Relaxed structures from a DFT study of these cases:
- the reaction HfCp(NMe2)3 → Hf(C5H5)(NMe2)2* + NMe2* (HfCp(NMe2)3 = (cyclopentadienyl)tris(dimethylamido)hafnium) on amorphous WO3 with 4.1 OH per nm² (a model of tungsten's native oxide)
- the reaction O-H* + HfCp(NMe2)3 → O-Hf(C5H5)(NMe2)2* + HNMe2 (HfCp(NMe2)3 = (cyclopentadienyl)tris(dimethylamido)hafnium) on amorphous WO3 with 4.1 OH per nm² (a model of tungsten's native oxide)
- (cyclopentadienyl)tris(dimethylamido)hafnium adsorbed on amorphous WO3 with 4.1 OH per nm² (a model of tungsten's native oxide)

They can include metastable forms and reference structures, such as a clean host or a free molecule. Learned potentials proposed many of the starting structures, and made any amorphous part.

A slab (C11H29HfN3O75W24), relaxed in r2SCAN+rVV10 with the first 41 atoms held:
143
Lattice="13 0 0 -6.5 11.2583 0 0 0 32.5" pbc="T T F"
O 9.265 6.312 6
O 4.03 7.802 6.834
O 5.082 1.396 6.901
O 6.802 7.093 6.996
W 8.525 6.497 7.505
O 9.619 2.319 7.848
W 5.19 7.299 7.954
O -4.59 11.031 8.09
O 8.461 4.839 8.161
O -3.351 7.589 8.39
W 5.209 1.922 8.495
O -0.436 8.037 8.542
O 4.078 3.421 8.591
O 6.772 2.964 8.651
O 0 2.267 8.779
O 4.562 5.848 8.786
O 1.914 5.646 9.039
W 8.707 3.062 9.056
O 5.324 8.605 9.173
O 6.236 0.538 9.312
O -2.498 9.728 9.434
O 3.776 1.086 9.534
O 7.17 6.813 9.628
W -1.751 8.041 9.59
W 3.144 4.679 9.686
W -3.952 10.958 9.659
O -5.116 9.355 10.006
O -2.032 6.262 10.066
O 8.383 1.628 10.191
O 9.856 3.882 10.182
O 2.038 3.284 10.321
W 0.402 2.379 10.408
O 1.269 0.734 10.642
W 6.707 8.163 10.662
O -0.513 4.042 10.75
W 7.045 0.512 11.014
O 11.819 1.503 11.228
O 2.555 7.682 11.188
O 1.342 10.29 11.179
O 3.686 5.254 11.292
O -0.996 8.367 11.286
O 5.662 9.812 11.32
W -1.926 4.949 11.437
O 5.245 7.294 11.629
O 5.396 0.16 11.777
O -3.485 10.387 11.779
O 9.231 5.703 11.961
O 7.722 7.83 12.196
W 5.065 11.235 12.173
O -0.993 6.11 12.42
W 3.576 7.051 12.377
O 7.256 1.679 12.517
O 3.252 1.673 12.604
O 3.406 11.016 12.712
O 0.569 2.707 12.806
O 10.651 3.738 12.777
W 3.865 0.133 12.968
W -0.701 8.211 13.17
O -2.718 7.738 13.286
O 1.02 8.828 13.312
W 8.826 6.73 13.362
O 2.294 6.099 13.541
O 3.596 8.492 13.546
O 12.559 0.084 13.597
O -1.375 9.705 13.749
O 7.221 5.93 14.05
O 4.594 5.876 14.089
O 5.289 0.954 14.258
W 6.785 1.919 14.316
O 6.089 3.517 14.337
O 8.66 2.874 14.359
O 2.565 3.592 14.372
W 2.406 9.838 14.382
O 7.941 0.074 14.493
W 0.731 3.193 14.473
O 9.707 5.448 14.508
O -3.774 10.93 14.515
H -0.673 6.182 14.609
W 10.232 3.595 14.671
O -0.743 4.246 14.699
O -0.514 7.142 14.711
O 11.036 1.897 14.893
O -4.646 8.146 14.984
W 3.009 5.308 15.104
O 4.022 10.529 15.268
W 6.046 5.52 15.412
O 0.523 1.736 15.476
W 11.944 0.373 15.685
O 1.895 9.036 15.82
W -4.328 9.694 15.758
O 6.855 10.409 15.849
O 1.335 4.573 16.041
O 4.389 4.664 16.13
H 2.242 7.615 16.116
O 7.102 1.908 16.219
O 2.693 6.721 16.217
O 6.021 6.987 16.274
H -1.886 6.853 16.39
O 10.166 3.831 16.522
H 0.72 5.176 16.474
O -2.715 9.445 16.475
H 7.685 1.243 16.602
H 7.209 3.577 16.599
O 7.104 4.558 16.601
H -1.021 10.934 16.848
H 10.051 4.68 16.984
H 8.509 6.647 17.026
O 11.636 0.721 17.324
H 0.612 10.461 17.328
C -2.287 6.697 17.379
H 1.29 0.589 17.745
C -3.664 6.625 17.717
C -0.371 10.781 17.707
N -4.658 9.783 17.886
H 3.034 0.294 17.956
H 6.819 8.326 18.028
H 6.262 0.489 18.217
H 6.25 9.991 18.229
C -4.469 11.209 18.237
C 7.068 9.302 18.441
C -1.541 6.647 18.581
Hf -2.702 8.827 18.604
N -0.917 9.803 18.621
H -0.466 6.71 18.665
C -3.765 6.536 19.121
H 1.922 0.074 19.316
H 0.963 9.112 19.295
H 7.176 9.217 19.528
H 8.312 6.459 19.675
C -2.457 6.558 19.659
C 0.027 9.536 19.69
H 0.292 10.456 20.231
H 4.397 0.003 20.301
H -0.388 8.836 20.419
N -3.133 9.433 20.545
H -2.199 6.515 20.706
C -2.68 10.72 21.051
H -4.266 7.812 21.292
H 2.973 0.097 21.356
C -3.901 8.791 21.593
H -4.776 9.395 21.881
H -2.049 10.593 21.943
H -3.299 8.663 22.506

A slab (C11H29HfN3O75W24), relaxed in r2SCAN+rVV10 with the first 41 atoms held:
143
Lattice="13 0 0 -6.5 11.2583 0 0 0 32.5" pbc="T T F"
O 9.265 6.312 6
O 4.03 7.802 6.834
O 5.082 1.396 6.901
O 6.802 7.093 6.996
W 8.525 6.497 7.505
O 9.619 2.319 7.848
W 5.19 7.299 7.954
O -4.59 11.031 8.09
O 8.461 4.839 8.161
O -3.351 7.589 8.39
W 5.209 1.922 8.495
O -0.436 8.037 8.542
O 4.078 3.421 8.591
O 6.772 2.964 8.651
O 0 2.267 8.779
O 4.562 5.848 8.786
O 1.914 5.646 9.039
W 8.707 3.062 9.056
O 5.324 8.605 9.173
O 6.236 0.538 9.312
O -2.498 9.728 9.434
O 3.776 1.086 9.534
O 7.17 6.813 9.628
W -1.751 8.041 9.59
W 3.144 4.679 9.686
W -3.952 10.958 9.659
O -5.116 9.355 10.006
O -2.032 6.262 10.066
O 8.383 1.628 10.191
O 9.856 3.882 10.182
O 2.038 3.284 10.321
W 0.402 2.379 10.408
O 1.269 0.734 10.642
W 6.707 8.163 10.662
O -0.513 4.042 10.75
W 7.045 0.512 11.014
O 11.819 1.503 11.228
O 2.555 7.682 11.188
O 1.342 10.29 11.179
O 3.686 5.254 11.292
O -0.996 8.367 11.286
O 5.695 9.838 11.325
W -1.924 4.936 11.442
O 5.375 0.181 11.749
O 5.272 7.3 11.652
O -3.506 10.4 11.793
O 9.237 5.714 12.027
O 7.75 7.865 12.189
W 5.138 11.24 12.232
O -1.008 6.115 12.443
W 3.579 7.023 12.357
O 7.238 1.675 12.512
O 3.259 1.697 12.648
O 3.486 10.956 12.725
O 10.646 3.738 12.782
W 3.891 0.148 12.949
O 0.648 2.836 12.874
W -0.723 8.154 13.176
W 8.737 6.788 13.354
O -2.728 7.681 13.439
O 0.992 8.672 13.364
O 2.389 5.991 13.489
O 3.569 8.432 13.583
O -1.392 9.689 13.662
O 6.141 11.207 13.686
O 4.673 5.838 14.132
O 7.262 5.851 14.072
O 5.318 0.912 14.257
W 6.81 1.891 14.327
O 8.628 2.903 14.316
O 6.079 3.471 14.409
W 2.409 9.761 14.441
O 1.446 11.255 14.424
O -3.718 10.918 14.535
W 0.729 3.253 14.555
O 10.948 1.76 14.66
W 10.16 3.71 14.685
O 9.697 5.459 14.655
O 2.612 3.499 14.752
O -0.894 4.07 14.798
O -0.582 7.168 14.838
O 8.131 8.229 14.782
H -1.391 6.672 15.039
W 3.102 5.307 15.125
O 3.975 10.456 15.343
H 0.493 5.797 15.436
O 0.439 1.772 15.507
W 6.108 5.461 15.5
O 1.119 5.047 15.565
W -4.681 9.798 15.583
W 11.761 0.5 15.656
O 1.815 9.002 15.865
O 6.72 10.474 16.139
O 7.171 1.802 16.214
O 4.456 4.678 16.224
O 2.894 6.75 16.229
H 2.303 7.551 16.215
O 6.13 6.944 16.326
H -0.871 10.586 16.352
O 10.152 3.494 16.538
H 7.574 1.018 16.603
O 7.195 4.492 16.645
H 7.317 3.517 16.653
H 9.324 6.262 16.98
O -3.766 9.488 17.004
H 4.389 1.297 17.073
H 10.561 2.775 17.057
O 11.351 1.054 17.226
H -1.308 6.189 17.274
H -0.691 9.216 17.449
C -0.711 10.313 17.406
H 0.305 10.637 17.699
C -3.764 6.564 18.036
C 4.618 1.026 18.116
H 8.303 7.118 18.143
C -1.414 6.567 18.305
N -1.729 10.862 18.276
H 5.539 1.568 18.381
N -2.621 7.342 18.458
H 9.146 5.629 18.609
H -0.53 7.155 18.556
H 1.47 0.32 18.806
H 3.816 1.401 18.751
H 7.073 9.056 18.791
H -1.42 5.674 18.952
Hf -2.741 9.323 19.162
C -5.262 9.486 19.526
C -4.791 10.819 19.537
H -0.04 10.667 20.131
N -1.142 8.916 20.435
C -4.707 8.816 20.641
H 0.928 9.269 20.655
C -3.954 10.978 20.666
C -0.039 9.784 20.768
H 3.076 0.617 20.947
H 8.131 7.781 20.905
H -2.02 7.124 21.088
H -0.255 7.159 21.206
C -1.167 7.768 21.311
C -3.903 9.743 21.349
H -0.092 10.117 21.819
H -3.337 9.537 22.244
H -1.224 8.068 22.37

A slab (C11H29HfN3O75W24), relaxed in r2SCAN+rVV10 with the first 41 atoms held:
143
Lattice="13 0 0 -6.5 11.2583 0 0 0 32.5" pbc="T T F"
O 9.265 6.312 6
O 4.03 7.802 6.834
O 5.082 1.396 6.901
O 6.802 7.093 6.996
W 8.525 6.497 7.505
O 9.619 2.319 7.848
W 5.19 7.299 7.954
O -4.59 11.031 8.09
O 8.461 4.839 8.161
O -3.351 7.589 8.39
W 5.209 1.922 8.495
O -0.436 8.037 8.542
O 4.078 3.421 8.591
O 6.772 2.964 8.651
O 0 2.267 8.779
O 4.562 5.848 8.786
O 1.914 5.646 9.039
W 8.707 3.062 9.056
O 5.324 8.605 9.173
O 6.236 0.538 9.312
O -2.498 9.728 9.434
O 3.776 1.086 9.534
O 7.17 6.813 9.628
W -1.751 8.041 9.59
W 3.144 4.679 9.686
W -3.952 10.958 9.659
O -5.116 9.355 10.006
O -2.032 6.262 10.066
O 8.383 1.628 10.191
O 9.856 3.882 10.182
O 2.038 3.284 10.321
W 0.402 2.379 10.408
O 1.269 0.734 10.642
W 6.707 8.163 10.662
O -0.513 4.042 10.75
W 7.045 0.512 11.014
O 11.819 1.503 11.228
O 2.555 7.682 11.188
O 1.342 10.29 11.179
O 3.686 5.254 11.292
O -0.996 8.367 11.286
O 5.679 9.819 11.318
W -1.93 4.94 11.453
O 5.284 7.279 11.638
O 5.394 0.202 11.765
O -3.484 10.4 11.765
O 9.264 5.752 12.048
O 7.764 7.872 12.187
W 5.127 11.236 12.212
O -0.993 6.109 12.441
W 3.587 7.034 12.355
O 7.311 1.654 12.532
O 3.237 1.664 12.701
O 3.479 10.969 12.746
O 0.663 2.85 12.797
O 10.626 3.733 12.772
W 3.857 0.108 12.997
W -0.67 8.163 13.176
W 8.76 6.829 13.38
O 1.035 8.681 13.369
O 2.398 6.026 13.486
O -2.689 7.681 13.479
O 12.65 0.001 13.63
O 3.622 8.449 13.563
O -1.342 9.692 13.652
O 4.691 5.816 14.102
O 7.29 5.85 14.069
O 5.354 0.9 14.232
W 6.849 1.861 14.328
O 8.673 2.853 14.394
O 6.123 3.451 14.396
W 0.753 3.299 14.472
W 2.508 9.793 14.459
O -3.691 10.826 14.526
O 1.487 11.253 14.49
O 11.028 1.787 14.719
O 2.636 3.528 14.664
W 10.205 3.687 14.707
O -0.859 4.125 14.727
O 9.706 5.432 14.663
O -0.525 7.168 14.841
O 8.141 8.295 14.773
H -1.357 6.713 15.043
W 3.135 5.31 15.112
O 4.068 10.461 15.335
O 0.505 1.839 15.449
H 0.536 5.82 15.397
O 1.153 5.063 15.543
W 6.131 5.412 15.463
W 11.915 0.481 15.658
W -4.424 9.672 15.832
O 1.932 8.971 15.859
O 6.889 10.567 16.039
H 3.042 1.713 16.121
O 4.473 4.622 16.191
O 2.953 6.729 16.249
H 2.406 7.569 16.214
H 4.481 0.721 16.312
O 7.122 1.774 16.252
O 6.111 6.89 16.296
O -2.84 9.003 16.417
H -0.425 10.406 16.467
H 7.669 1.069 16.616
H 7.334 3.493 16.634
O 10.26 3.534 16.578
O 7.22 4.472 16.642
C 3.644 1.158 16.844
H 10.652 2.771 17.041
H 8.803 6.891 16.965
O 11.504 1.006 17.243
H -0.377 7.918 17.371
N 2.84 0.124 17.503
C -0.477 10.125 17.509
H 1.109 1.342 17.643
H 4.031 1.875 17.579
N -4.922 8.784 17.674
C 8.621 7.436 17.891
C -0.465 8.798 17.99
H 6.091 8.238 18.108
H 6.413 9.963 18.198
C 1.795 0.793 18.29
H -3.397 7.413 18.434
C 6.826 8.984 18.414
Hf -2.8 9.646 18.414
H 7.945 6.857 18.519
H 5.804 0.808 18.578
C -0.648 10.988 18.618
H 1.22 0.082 18.879
H 2.25 1.518 18.977
C -0.612 8.838 19.398
H 7.009 8.909 19.488
C -0.711 10.191 19.785
H -0.648 7.986 20.061
N -3.642 9.348 20.278
H 3.364 0.139 20.425
H -4.092 7.319 20.59
H -0.831 10.552 20.794
C -3.548 10.579 21.032
C -4.035 8.26 21.136
H -4.536 10.924 21.373
H 7.98 8.433 21.598
H -2.901 10.481 21.92
H -3.32 8.122 21.964

A slab (C11H29HfN3O75W24), relaxed in r2SCAN+rVV10 with the first 41 atoms held:
143
Lattice="13 0 0 -6.5 11.2583 0 0 0 32.5" pbc="T T F"
O 9.265 6.312 6
O 4.03 7.802 6.834
O 5.082 1.396 6.901
O 6.802 7.093 6.996
W 8.525 6.497 7.505
O 9.619 2.319 7.848
W 5.19 7.299 7.954
O -4.59 11.031 8.09
O 8.461 4.839 8.161
O -3.351 7.589 8.39
W 5.209 1.922 8.495
O -0.436 8.037 8.542
O 4.078 3.421 8.591
O 6.772 2.964 8.651
O 0 2.267 8.779
O 4.562 5.848 8.786
O 1.914 5.646 9.039
W 8.707 3.062 9.056
O 5.324 8.605 9.173
O 6.236 0.538 9.312
O -2.498 9.728 9.434
O 3.776 1.086 9.534
O 7.17 6.813 9.628
W -1.751 8.041 9.59
W 3.144 4.679 9.686
W -3.952 10.958 9.659
O -5.116 9.355 10.006
O -2.032 6.262 10.066
O 8.383 1.628 10.191
O 9.856 3.882 10.182
O 2.038 3.284 10.321
W 0.402 2.379 10.408
O 1.269 0.734 10.642
W 6.707 8.163 10.662
O -0.513 4.042 10.75
W 7.045 0.512 11.014
O 11.819 1.503 11.228
O 2.555 7.682 11.188
O 1.342 10.29 11.179
O 3.686 5.254 11.292
O -0.996 8.367 11.286
O 5.694 9.835 11.354
W -1.942 4.908 11.483
O 5.256 7.294 11.634
O 5.371 0.186 11.735
O -3.504 10.415 11.781
O 9.204 5.72 11.998
O 7.712 7.863 12.201
W 5.103 11.246 12.223
W 3.579 7.034 12.361
O 7.232 1.672 12.509
O -1.013 6.117 12.456
O 3.244 1.708 12.643
O 3.45 10.976 12.7
O 10.643 3.752 12.779
W 3.889 0.163 12.945
O 0.597 2.839 12.915
W -0.753 8.143 13.161
W 8.752 6.761 13.362
O -2.735 7.707 13.351
O 0.988 8.661 13.38
O 2.356 5.995 13.472
O 3.57 8.443 13.578
O -1.387 9.692 13.643
O 12.557 0.022 13.714
O 7.21 5.875 14.046
O 4.623 5.849 14.111
O 5.317 0.921 14.225
W 6.796 1.93 14.323
O 8.586 2.907 14.331
O 7.945 0.007 14.435
O 6.031 3.491 14.387
W 2.344 9.74 14.418
O -3.709 10.92 14.521
W 0.664 3.258 14.592
O 9.664 5.516 14.625
O 10.861 1.768 14.844
O 2.548 3.5 14.793
O -0.643 7.162 14.838
O 8.234 8.181 14.85
W 10.086 3.722 14.872
O -0.972 4.046 14.874
H -1.444 6.637 15
W 3.051 5.313 15.107
O 3.959 10.427 15.329
H 0.431 5.839 15.355
O 0.392 1.774 15.55
O 1.051 5.087 15.524
W 6.068 5.502 15.47
W -4.63 9.786 15.599
W 11.741 0.443 15.66
O 1.789 9.017 15.878
O 6.725 10.432 16.069
O 7.081 1.807 16.228
O 4.414 4.7 16.197
O 2.844 6.744 16.239
H 2.246 7.537 16.191
O 6.061 6.987 16.294
H 7.609 1.079 16.573
H 7.262 3.563 16.64
O 9.948 3.623 16.589
O 7.141 4.538 16.635
O -3.748 9.601 17.043
O 11.458 0.82 17.347
H 2.364 10.991 17.418
H 3.662 8.875 17.689
H 0.158 2.79 17.914
H -0.53 4.429 17.917
H 10.8 2.86 18.072
H 1.239 0.617 18.288
C -0.378 3.524 18.514
H 6.559 9.486 18.52
C 2.416 11.15 18.505
H 8.977 0.981 18.686
C 3.543 9.047 18.767
N -1.676 2.966 18.949
H 1.464 10.824 18.945
H -2.625 4.853 19.012
H 2.596 8.58 19.068
N 3.553 10.456 19.081
C 0.778 0.224 19.181
H 4.356 8.534 19.277
C 6.667 10.218 19.306
H 0.222 3.779 19.389
Hf 11.329 0.664 19.619
C 10.563 4.004 19.674
H 9.616 3.59 20.014
C 0.673 0.888 20.43
H -1.871 4.346 20.539
C 6.183 10.098 20.631
H 1.059 1.87 20.662
H 5.648 9.255 21.041
H 2.146 11.155 21.126
C 0.009 0.023 21.33
N 10.232 1.269 21.259
C 9.034 0.659 21.799
H -1.282 2.631 21.884
H 8.244 1.405 21.973
C 10.781 2.19 22.232
H 12.771 0.237 22.36
H 10.09 3.017 22.454
H 9.233 0.176 22.769
H 10.991 1.685 23.189

A slab (C9H22HfN2O75W24), relaxed in r2SCAN+rVV10 with the first 41 atoms held:
133
Lattice="13 0 0 -6.5 11.2583 0 0 0 32.5" pbc="T T F"
O 9.265 6.312 6
O 4.03 7.802 6.834
O 5.083 1.396 6.901
O 6.802 7.093 6.996
W 8.525 6.497 7.505
O 9.619 2.319 7.848
W 5.19 7.299 7.954
O -4.59 11.031 8.09
O 8.461 4.839 8.161
O -3.351 7.589 8.39
W 5.209 1.922 8.495
O -0.436 8.037 8.541
O 4.078 3.421 8.591
O 6.772 2.964 8.651
O 0 2.267 8.779
O 4.562 5.848 8.786
O 1.914 5.646 9.039
W 8.707 3.062 9.056
O 5.324 8.605 9.173
O 6.236 0.538 9.312
O -2.498 9.727 9.434
O 3.776 1.086 9.534
O 7.17 6.813 9.628
W -1.751 8.041 9.59
W 3.143 4.679 9.686
W -3.952 10.958 9.659
O -5.116 9.355 10.006
O -2.032 6.262 10.066
O 8.383 1.628 10.191
O 9.856 3.882 10.182
O 2.038 3.284 10.321
W 0.402 2.379 10.408
O 1.269 0.734 10.642
W 6.707 8.163 10.662
O -0.513 4.042 10.75
W 7.045 0.512 11.014
O 11.819 1.503 11.228
O 2.555 7.682 11.188
O 1.342 10.29 11.179
O 3.686 5.254 11.291
O -0.996 8.367 11.286
O 5.695 9.838 11.354
W -1.947 4.902 11.486
O 5.255 7.296 11.633
O 5.37 0.189 11.734
O -3.503 10.42 11.782
O 9.2 5.72 11.999
O 7.709 7.865 12.204
W 5.101 11.248 12.218
W 3.578 7.033 12.361
O 7.232 1.675 12.506
O -1.02 6.117 12.46
O 3.242 1.712 12.649
O 3.449 10.981 12.687
O 10.641 3.747 12.774
W 3.89 0.168 12.948
O 0.59 2.835 12.926
W -0.775 8.132 13.161
O -2.739 7.71 13.345
W 8.747 6.755 13.367
O 0.981 8.647 13.393
O 2.352 5.994 13.464
O 3.567 8.446 13.577
O -1.387 9.691 13.639
O 12.55 0.03 13.721
O 7.203 5.875 14.038
O 4.617 5.846 14.105
O 5.322 0.92 14.22
W 6.801 1.936 14.321
O 8.583 2.906 14.339
O 6.026 3.491 14.383
W 2.307 9.715 14.409
O 1.443 11.257 14.422
O -3.705 10.916 14.524
W 0.656 3.257 14.602
O 9.659 5.523 14.628
O 2.54 3.501 14.802
O -0.657 7.164 14.843
O 10.848 1.762 14.865
W 10.08 3.727 14.9
O -0.983 4.044 14.881
O 8.249 8.177 14.863
H -1.455 6.638 15.019
W 3.044 5.316 15.104
H 0.423 5.849 15.347
O 3.97 10.418 15.308
O 1.044 5.096 15.51
W 6.061 5.5 15.467
W 11.734 0.416 15.625
O 0.378 1.772 15.555
W -4.623 9.784 15.608
O 1.792 9.037 15.9
O 6.726 10.425 16.062
O 7.077 1.795 16.225
O 4.41 4.702 16.193
O 2.844 6.751 16.226
H 2.251 7.546 16.215
O 6.058 6.989 16.281
H 7.584 1.055 16.573
H 7.266 3.569 16.647
O 9.926 3.639 16.603
O 7.137 4.541 16.632
O -3.75 9.616 17.06
O 11.452 0.771 17.349
H -0.625 4.487 17.61
H 0.443 3.159 18.076
H 9.295 2.04 18.413
C -0.236 3.926 18.47
H 1.661 0.833 18.685
H 6.713 9.841 18.692
H 8.212 0.682 18.804
H -2.708 4.87 18.889
H 0.359 4.616 19.085
C 8.833 1.479 19.239
N -1.322 3.324 19.219
Hf 11.624 1.315 19.329
C 0.975 0.529 19.464
C 6.717 10.588 19.472
C -2.242 4.323 19.719
H 8.167 2.181 19.757
N 9.837 0.919 20.141
H 9.968 3.856 20.308
H -1.727 5.053 20.359
C 0.689 1.239 20.654
C 5.96 10.559 20.658
H 1.109 2.19 20.946
H 5.267 9.783 20.944
H 2.119 10.631 20.894
C 9.232 0.215 21.244
C -0.263 0.486 21.387
H 8.573 0.879 21.82
H 3.494 11.086 21.918
H 12.309 0.765 22.339

A slab (C9H22HfN2O75W24), relaxed in r2SCAN+rVV10 with the first 41 atoms held:
133
Lattice="13 0 0 -6.5 11.2583 0 0 0 32.5" pbc="T T F"
O 9.265 6.312 6
O 4.03 7.802 6.834
O 5.082 1.396 6.901
O 6.802 7.093 6.996
W 8.525 6.497 7.505
O 9.619 2.319 7.848
W 5.19 7.299 7.954
O -4.59 11.031 8.09
O 8.461 4.839 8.161
O -3.351 7.589 8.39
W 5.209 1.922 8.495
O -0.436 8.037 8.541
O 4.078 3.421 8.591
O 6.772 2.964 8.651
O 0 2.267 8.779
O 4.562 5.848 8.786
O 1.914 5.646 9.039
W 8.707 3.062 9.056
O 5.324 8.605 9.173
O 6.236 0.538 9.312
O -2.498 9.728 9.434
O 3.776 1.086 9.534
O 7.17 6.813 9.628
W -1.751 8.041 9.59
W 3.144 4.679 9.686
W -3.952 10.958 9.659
O -5.116 9.355 10.006
O -2.032 6.262 10.066
O 8.383 1.628 10.191
O 9.856 3.882 10.182
O 2.038 3.284 10.321
W 0.402 2.379 10.408
O 1.269 0.734 10.642
W 6.707 8.163 10.662
O -0.513 4.042 10.75
W 7.045 0.512 11.014
O 11.819 1.503 11.228
O 2.555 7.682 11.188
O 1.342 10.29 11.179
O 3.686 5.254 11.291
O -0.996 8.367 11.286
O 5.695 9.838 11.354
W -1.946 4.902 11.486
O 5.255 7.297 11.634
O 5.371 0.189 11.734
O -3.503 10.42 11.783
O 9.201 5.721 12
O 7.709 7.864 12.204
W 5.101 11.248 12.218
W 3.578 7.032 12.362
O 7.233 1.674 12.506
O -1.02 6.117 12.46
O 3.243 1.713 12.647
O 3.449 10.98 12.686
O 10.64 3.748 12.774
W 3.89 0.169 12.948
O 0.59 2.834 12.927
W -0.776 8.133 13.161
O -2.739 7.711 13.346
W 8.746 6.756 13.367
O 0.981 8.647 13.393
O 2.351 5.993 13.465
O 3.565 8.444 13.578
O -1.388 9.692 13.638
O 12.551 0.029 13.721
O 7.202 5.877 14.04
O 4.617 5.847 14.106
O 5.322 0.921 14.22
W 6.801 1.937 14.321
O 8.583 2.907 14.34
O 6.026 3.492 14.384
W 2.306 9.714 14.409
O 1.443 11.257 14.421
O -3.707 10.919 14.524
W 0.656 3.257 14.603
O 9.658 5.524 14.629
O 2.54 3.5 14.801
O -0.657 7.165 14.844
O 10.848 1.763 14.859
W 10.08 3.728 14.899
O -0.983 4.046 14.878
O 8.246 8.181 14.861
H -1.455 6.641 15.022
W 3.043 5.316 15.104
O 3.969 10.418 15.305
H 0.423 5.846 15.352
O 1.045 5.094 15.514
W 6.06 5.501 15.469
W 11.731 0.417 15.623
O 0.375 1.772 15.556
W -4.625 9.787 15.608
O 1.792 9.037 15.901
O 6.725 10.429 16.066
O 7.077 1.793 16.225
O 4.409 4.702 16.194
O 2.845 6.751 16.224
H 2.252 7.547 16.214
O 6.056 6.989 16.283
H 7.585 1.052 16.57
H 7.267 3.57 16.648
O 9.93 3.639 16.602
O 7.137 4.542 16.634
O -3.751 9.617 17.059
O 11.44 0.772 17.346
H -0.61 4.463 17.624
H 0.434 3.119 18.096
H 9.275 2.068 18.41
C -0.237 3.896 18.485
H 1.626 0.797 18.698
H 6.653 9.821 18.691
H 8.172 0.72 18.775
H -2.678 4.897 18.895
H 0.365 4.575 19.106
C 8.801 1.501 19.226
N -1.338 3.311 19.227
Hf 11.59 1.304 19.33
C 0.934 0.497 19.473
C 6.664 10.564 19.475
C -2.242 4.326 19.725
H 8.143 2.204 19.752
N 9.793 0.913 20.124
H 9.944 3.872 20.29
H -1.72 5.034 20.385
C 0.651 1.207 20.664
C 5.902 10.541 20.658
H 2.053 10.625 20.839
H 5.199 9.771 20.939
H 1.079 2.153 20.959
C 9.172 0.195 21.21
C 12.687 0.462 21.392
H 8.516 0.855 21.793
H 3.425 11.046 21.882
H 12.259 0.744 22.342
